Relaxed crystal structures

GeS2 (P-4m2), relaxed in r2SCAN:
{"group": "P-4m2", "cell": {"a": 3.481, "c": 5.91}, "sites": [["Ge", "1a", 0, 0, 0], ["S", "2g", 0, 0.5, 0.2381]]}

GeS2 (I41/acd), relaxed in r2SCAN+rVV10:
{"group": "I4_1/acd", "origin": 2, "cell": {"a": 11.045, "c": 18.836}, "sites": [["Ge", "32g", 0.3747, 0.3443, 0.0608], ["S", "16d", 0, 0.25, 0.0137], ["S", "16e", 0.2875, 0, 0.25], ["S", "32g", 0.0307, 0.9864, 0.1241]]}
